Relaxed structures: Fm-3m Pt(111) on R-3m Cs2O(0001)

9 cells of Pt(111) on 4 of Cs2O(0001), with [01-1] along [1-210]; the film is strained by −0.5% and −0.5% in the plane and +0.8% along its normal. The learned potential PET-MAD placed the film on the substrate, for up to three pairs of terminations. DFT then relaxed up to 6 Å on each side of the interface, with the rest of the substrate held and the rest of the film rigid, and the same atoms of each slab alone.

The interface (Cs24O12Pt54), relaxed in r2SCAN+rVV10:
90
Lattice="8.3093 0 0 -4.1547 7.1961 0 0 0 44.8" pbc="T T F"
Cs 0.005 0.002 7.243
Cs 4.16 0.002 7.243
Cs -2.072 3.6 7.243
Cs 2.083 3.6 7.243
O -0.001 2.414 8.794
O 4.153 2.414 8.794
O -2.079 6.012 8.794
O 2.076 6.012 8.794
Cs 2.085 1.201 10.26
Cs 6.239 1.201 10.26
Cs 0.007 4.799 10.26
Cs 4.162 4.799 10.26
Cs 0 2.399 13.575
Cs 4.155 2.399 13.575
Cs -2.077 5.997 13.575
Cs 2.077 5.997 13.575
O 2.077 1.199 15.092
O 6.232 1.199 15.092
O 0 4.797 15.092
O 4.155 4.797 15.092
Cs 0 0 16.609
Cs 4.155 0 16.609
Cs -2.077 3.598 16.609
Cs 2.077 3.598 16.609
Cs 2.085 1.208 19.769
Cs 6.236 1.211 19.77
Cs -0.004 4.779 19.774
Cs 4.168 4.799 19.775
O 0.006 0.005 21.095
O -2.069 3.603 21.149
O 2.087 3.609 21.107
O 0.009 7.191 21.084
Cs 0.015 2.397 22.844
Cs 4.18 2.405 22.842
Cs -2.063 6.005 22.842
Cs 2.086 6.001 22.823
Pt 6.16 1.874 26.144
Pt -0.764 4.276 26.145
Pt 2.006 4.272 26.145
Pt 4.775 4.275 26.147
Pt 0.62 6.672 26.147
Pt 0.622 1.874 26.179
Pt 3.389 1.873 26.175
Pt -2.148 6.674 26.184
Pt 3.393 6.673 26.152
Pt 0.574 0.298 28.484
Pt 3.349 0.298 28.484
Pt 6.115 0.299 28.465
Pt -0.812 2.699 28.471
Pt 1.961 2.7 28.48
Pt 4.733 2.698 28.473
Pt -2.193 5.093 28.476
Pt 0.576 5.096 28.464
Pt 3.346 5.095 28.466
Pt 1.884 1.142 30.744
Pt 4.655 1.141 30.739
Pt 7.422 1.141 30.737
Pt 0.499 3.541 30.736
Pt 3.27 3.541 30.737
Pt 6.039 3.54 30.736
Pt -0.885 5.938 30.74
Pt 1.884 5.939 30.733
Pt 4.653 5.937 30.738
Pt 0.363 2.019 33
Pt 3.133 2.019 33
Pt 5.903 2.019 33
Pt -1.021 4.418 33
Pt 1.748 4.418 33
Pt 4.518 4.418 33
Pt -2.406 6.817 33
Pt 0.364 6.817 33
Pt 3.133 6.817 33
Pt 0.364 0.421 35.267
Pt 3.134 0.421 35.267
Pt 5.904 0.421 35.267
Pt -1.021 2.82 35.267
Pt 1.749 2.82 35.267
Pt 4.519 2.82 35.267
Pt -2.406 5.218 35.267
Pt 0.364 5.218 35.267
Pt 3.134 5.218 35.267
Pt 1.746 1.223 37.573
Pt 4.515 1.223 37.573
Pt 7.285 1.223 37.573
Pt 0.361 3.622 37.573
Pt 3.13 3.622 37.573
Pt 5.9 3.622 37.573
Pt -1.024 6.02 37.573
Pt 1.746 6.02 37.573
Pt 4.515 6.02 37.573

The strained slab of Fm-3m Pt(111) alone (Pt54), relaxed in r2SCAN+rVV10:
54
Lattice="8.3093 0 0 -4.1547 7.1961 0 0 0 25.6" pbc="T T F"
Pt 0.811 1.762 7.111
Pt 3.581 1.762 7.111
Pt 6.351 1.762 7.111
Pt -0.574 4.16 7.111
Pt 2.196 4.16 7.111
Pt 4.966 4.16 7.111
Pt -1.959 6.559 7.111
Pt 0.811 6.559 7.111
Pt 3.581 6.559 7.111
Pt 0.728 0.209 9.415
Pt 3.498 0.209 9.415
Pt 6.268 0.209 9.415
Pt -0.657 2.608 9.415
Pt 2.113 2.608 9.415
Pt 4.883 2.608 9.415
Pt -2.042 5.007 9.415
Pt 0.728 5.007 9.415
Pt 3.498 5.007 9.415
Pt 2.041 1.049 11.672
Pt 4.811 1.049 11.672
Pt 7.581 1.049 11.672
Pt 0.657 3.448 11.672
Pt 3.426 3.448 11.672
Pt 6.196 3.448 11.672
Pt -0.728 5.847 11.672
Pt 2.041 5.847 11.672
Pt 4.811 5.847 11.672
Pt 0.568 1.9 13.933
Pt 3.338 1.9 13.933
Pt 6.108 1.9 13.933
Pt -0.817 4.298 13.933
Pt 1.953 4.298 13.933
Pt 4.723 4.298 13.933
Pt -2.202 6.697 13.933
Pt 0.568 6.697 13.933
Pt 3.338 6.697 13.933
Pt 0.569 0.301 16.2
Pt 3.338 0.301 16.2
Pt 6.108 0.301 16.2
Pt -0.816 2.7 16.2
Pt 1.953 2.7 16.2
Pt 4.723 2.7 16.2
Pt -2.201 5.098 16.2
Pt 0.568 5.098 16.2
Pt 3.338 5.098 16.2
Pt 1.95 1.103 18.506
Pt 4.72 1.103 18.506
Pt 7.49 1.103 18.506
Pt 0.565 3.502 18.506
Pt 3.335 3.502 18.506
Pt 6.105 3.502 18.506
Pt -0.82 5.901 18.506
Pt 1.95 5.901 18.506
Pt 4.72 5.901 18.506
